Relaxed structures: P63/mmc InGaO3(0001) on P212121 BaSiO3(001)

8 cells of InGaO3(0001) on 3 of BaSiO3(001), with [01-10] along [010]; the film is strained by +3.2% and −3.1% in the plane and +0.0% along its normal. The learned potential PET-MAD placed the film on the substrate, for up to three pairs of terminations. DFT then relaxed up to 6 Å on each side of the interface, with the rest of the substrate held and the rest of the film rigid, and the same atoms of each slab alone.

The interface (18 Ba, 24 Ga, 24 In, 126 O and 18 Si atoms), relaxed in r2SCAN+rVV10:
210
Lattice="0 5.5765 0 -13.7083 0 0 0 0 50.4" pbc="T T F"
O -10.235 2.272 6.853
O -5.666 2.272 6.853
O -1.097 2.272 6.853
Ba -12.45 3.793 7.143
Ba -7.881 3.793 7.143
Ba -3.311 3.793 7.143
O -10.241 5.154 7.64
O -5.672 5.154 7.64
O -1.102 5.154 7.64
Si -9.937 1.128 7.909
Si -5.368 1.128 7.909
Si -0.798 1.128 7.909
O -12.868 1.173 8.29
O -8.299 1.173 8.29
O -3.729 1.173 8.29
O -10.582 1.515 9.419
O -6.013 1.515 9.419
O -1.443 1.515 9.419
Si -12.206 1.656 9.738
Si -7.636 1.656 9.738
Si -3.067 1.656 9.738
O -12.503 3.227 9.927
O -7.934 3.227 9.927
O -3.364 3.227 9.927
Ba -10.164 4.535 10.593
Ba -5.594 4.535 10.593
Ba -1.025 4.535 10.593
O -12.549 0.664 10.943
O -7.98 0.664 10.943
O -3.41 0.664 10.943
O -10.297 3.43 12.977
O -5.727 3.43 12.977
O -1.158 3.43 12.977
Ba -12.654 1.756 13.3
Ba -8.085 1.756 13.3
Ba -3.515 1.756 13.3
O -10.31 0.448 13.887
O -5.74 0.448 13.887
O -1.171 0.448 13.887
Si -10.61 4.471 14.151
Si -6.04 4.471 14.151
Si -1.471 4.471 14.151
O -12.232 4.358 14.52
O -7.663 4.358 14.52
O -3.093 4.358 14.52
O -9.948 4.007 15.609
O -5.378 4.007 15.609
O -0.809 4.007 15.609
Si -12.895 3.893 15.978
Si -8.325 3.893 15.978
Si -3.756 3.893 15.978
O -12.595 2.341 16.241
O -8.025 2.341 16.241
O -3.456 2.341 16.241
Ba -10.37 1.032 16.828
Ba -5.8 1.032 16.828
Ba -1.231 1.032 16.828
O -12.582 4.935 17.151
O -8.012 4.935 17.151
O -3.443 4.935 17.151
O -10.162 2.083 19.162
O -1.103 2.255 19.277
O -5.665 2.036 19.377
Ba -12.515 3.777 19.444
Ba -7.938 3.749 19.469
Ba -3.272 3.808 19.514
O -1.06 5.199 19.483
O -10.326 5.062 20.047
Si -0.777 1.002 20.214
O -5.713 5.013 20.242
Si -9.959 1.014 20.33
Si -5.444 0.984 20.557
O -12.888 1.049 20.708
O -8.366 0.973 20.817
O -3.864 1.004 21.074
O -1.437 1.077 21.721
O -10.663 1.556 21.737
O -6.188 1.397 22.023
Si -12.259 1.684 22.102
O -8.089 3.256 22.088
Si -2.886 1.635 22.238
Si -7.821 1.683 22.221
O -2.987 3.231 22.241
O -12.638 3.221 22.338
Ba -5.548 4.234 22.884
Ba -10.254 4.464 22.98
O -12.501 0.73 23.42
O -8.449 0.858 23.49
Ba -0.934 4.652 23.618
O -3.048 0.872 23.681
O -7.249 2.874 24.618
O -0.717 2.309 24.696
O -10.678 2.46 24.659
O -4.239 3.022 24.819
Ga -12.527 1.924 24.917
Ga -8.865 1.997 24.971
Ga -2.629 2.062 25.09
Ga -5.831 3.03 25.762
O -12.448 1.676 26.76
O -8.894 1.657 26.817
O -0.419 4.504 26.848
O -2.306 1.695 26.872
O -6.893 4.272 26.877
O -10.665 4.507 26.905
O -5.587 1.74 27.06
O -3.832 4.465 27.085
In -10.719 2.632 27.864
In -0.431 2.639 27.883
In -12.421 5.363 27.912
In -9.028 5.381 27.929
In -2.106 5.372 27.937
In -5.486 5.4 28.027
In -7.28 2.597 28.212
In -3.822 2.653 28.17
O -7.318 0.637 29.022
O -10.704 0.792 28.983
O -0.409 0.774 28.976
O -12.411 3.484 29
O -8.996 3.516 29.018
O -3.812 0.743 29.08
O -5.564 3.51 29.133
O -2.057 3.5 29.062
Ga -10.692 0.787 30.988
Ga -7.265 0.787 30.988
Ga -3.838 0.787 30.988
Ga -0.411 0.787 30.988
O -10.692 2.689 30.988
O -7.264 2.689 30.988
O -3.837 2.689 30.988
O -0.41 2.689 30.988
Ga -12.405 3.575 30.988
Ga -8.978 3.575 30.988
Ga -5.551 3.575 30.988
Ga -2.124 3.575 30.988
O -12.405 5.477 30.988
O -8.978 5.477 30.988
O -5.551 5.477 30.988
O -2.124 5.477 30.988
O -10.691 0.736 32.942
O -7.264 0.736 32.942
O -3.837 0.736 32.942
O -0.41 0.736 32.942
O -12.405 3.524 32.942
O -8.977 3.524 32.942
O -5.55 3.524 32.942
O -2.123 3.524 32.942
In -10.691 2.616 33.996
In -7.264 2.616 33.996
In -3.837 2.616 33.996
In -0.41 2.616 33.996
In -12.405 5.404 33.996
In -8.978 5.404 33.996
In -5.551 5.404 33.996
In -2.124 5.404 33.996
O -12.405 1.708 35.053
O -8.978 1.708 35.053
O -5.551 1.708 35.053
O -2.124 1.708 35.053
O -10.692 4.496 35.053
O -7.265 4.496 35.053
O -3.838 4.496 35.053
O -0.41 4.496 35.053
Ga -12.405 1.662 37.005
Ga -8.978 1.662 37.005
Ga -5.551 1.662 37.005
Ga -2.124 1.662 37.005
O -10.691 2.548 37.01
O -7.264 2.548 37.01
O -3.837 2.548 37.01
O -0.41 2.548 37.01
Ga -10.691 4.45 37.005
Ga -7.264 4.45 37.005
Ga -3.837 4.45 37.005
Ga -0.41 4.45 37.005
O -12.405 5.337 37.01
O -8.977 5.337 37.01
O -5.55 5.337 37.01
O -2.123 5.337 37.01
O -10.69 4.524 38.926
O -7.263 4.524 38.926
O -3.836 4.524 38.926
O -0.409 4.524 38.926
O -12.405 1.704 38.989
O -8.977 1.704 38.989
O -5.55 1.704 38.989
O -2.123 1.704 38.989
In -12.404 5.378 39.928
In -8.977 5.378 39.928
In -5.55 5.378 39.928
In -2.123 5.378 39.928
In -10.69 2.673 40.082
In -7.263 2.673 40.082
In -3.836 2.673 40.082
In -0.409 2.673 40.082
O -12.403 3.581 41.039
O -8.976 3.581 41.039
O -5.549 3.581 41.039
O -2.122 3.581 41.039
O -10.69 0.719 41.117
O -7.263 0.719 41.117
O -3.835 0.719 41.117
O -0.408 0.719 41.117
Ga -10.693 0.425 42.912
Ga -7.266 0.425 42.912
Ga -3.839 0.425 42.912
Ga -0.412 0.425 42.912
O -12.406 0.38 43.559
O -8.979 0.38 43.559
O -5.552 0.38 43.559
O -2.125 0.38 43.559

The strained slab of P63/mmc InGaO3(0001) alone (24 Ga, 24 In and 72 O atoms), relaxed in r2SCAN+rVV10:
120
Lattice="0 5.5765 0 -13.7083 0 0 0 0 33.6" pbc="T T F"
O -10.682 2.112 7.263
O -7.255 2.112 7.263
O -3.828 2.112 7.263
O -0.401 2.112 7.263
Ga -12.396 2.071 7.904
Ga -8.969 2.071 7.904
Ga -5.542 2.071 7.904
Ga -2.115 2.071 7.904
O -12.394 1.722 9.683
O -8.967 1.722 9.682
O -5.54 1.722 9.682
O -2.113 1.722 9.683
O -10.68 4.429 9.753
O -7.253 4.429 9.752
O -3.826 4.429 9.752
O -0.399 4.429 9.752
In -12.394 5.343 10.714
In -8.966 5.343 10.714
In -5.54 5.343 10.714
In -2.113 5.343 10.714
In -10.68 2.637 10.878
In -7.253 2.637 10.878
In -3.826 2.637 10.878
In -0.399 2.637 10.878
O -10.68 0.731 11.811
O -7.253 0.732 11.811
O -3.826 0.731 11.811
O -0.399 0.732 11.811
O -12.394 3.495 11.875
O -8.967 3.495 11.875
O -5.54 3.495 11.875
O -2.113 3.495 11.875
Ga -10.68 0.784 13.794
Ga -7.253 0.784 13.794
Ga -3.826 0.784 13.794
Ga -0.399 0.784 13.794
O -10.68 2.686 13.794
O -7.253 2.686 13.794
O -3.826 2.686 13.794
O -0.399 2.686 13.794
Ga -12.393 3.572 13.794
Ga -8.966 3.572 13.794
Ga -5.539 3.572 13.794
Ga -2.112 3.572 13.794
O -12.393 5.475 13.794
O -8.966 5.475 13.794
O -5.539 5.475 13.794
O -2.112 5.475 13.794
O -10.679 0.733 15.748
O -7.252 0.733 15.748
O -3.825 0.733 15.748
O -0.398 0.733 15.748
O -12.393 3.522 15.748
O -8.966 3.522 15.748
O -5.538 3.522 15.748
O -2.111 3.522 15.748
In -10.68 2.613 16.801
In -7.253 2.613 16.801
In -3.825 2.613 16.801
In -0.398 2.613 16.801
In -12.393 5.402 16.801
In -8.966 5.402 16.801
In -5.539 5.402 16.801
In -2.112 5.402 16.801
O -12.393 1.705 17.858
O -8.966 1.705 17.858
O -5.539 1.705 17.858
O -2.112 1.705 17.858
O -10.68 4.493 17.858
O -7.253 4.493 17.858
O -3.826 4.493 17.858
O -0.399 4.493 17.858
Ga -12.393 1.66 19.811
Ga -8.966 1.66 19.811
Ga -5.539 1.66 19.811
Ga -2.112 1.66 19.811
O -10.679 2.546 19.815
O -7.252 2.546 19.815
O -3.825 2.546 19.815
O -0.398 2.546 19.815
Ga -10.68 4.448 19.811
Ga -7.253 4.448 19.811
Ga -3.825 4.448 19.811
Ga -0.398 4.448 19.811
O -12.393 5.334 19.815
O -8.966 5.334 19.815
O -5.538 5.334 19.815
O -2.111 5.334 19.815
O -10.678 4.521 21.732
O -7.251 4.521 21.732
O -3.824 4.521 21.732
O -0.397 4.521 21.732
O -12.393 1.701 21.795
O -8.966 1.701 21.795
O -5.538 1.701 21.795
O -2.111 1.701 21.795
In -12.392 5.375 22.734
In -8.965 5.375 22.734
In -5.538 5.375 22.734
In -2.111 5.375 22.734
In -10.678 2.67 22.888
In -7.251 2.67 22.888
In -3.824 2.67 22.888
In -0.397 2.67 22.888
O -12.392 3.578 23.845
O -8.964 3.578 23.845
O -5.537 3.578 23.845
O -2.11 3.578 23.845
O -10.678 0.716 23.923
O -7.251 0.716 23.923
O -3.824 0.716 23.923
O -0.397 0.716 23.923
Ga -10.681 0.423 25.718
Ga -7.254 0.423 25.718
Ga -3.827 0.423 25.718
Ga -0.4 0.423 25.718
O -12.394 0.377 26.364
O -8.967 0.377 26.364
O -5.54 0.377 26.364
O -2.113 0.377 26.364
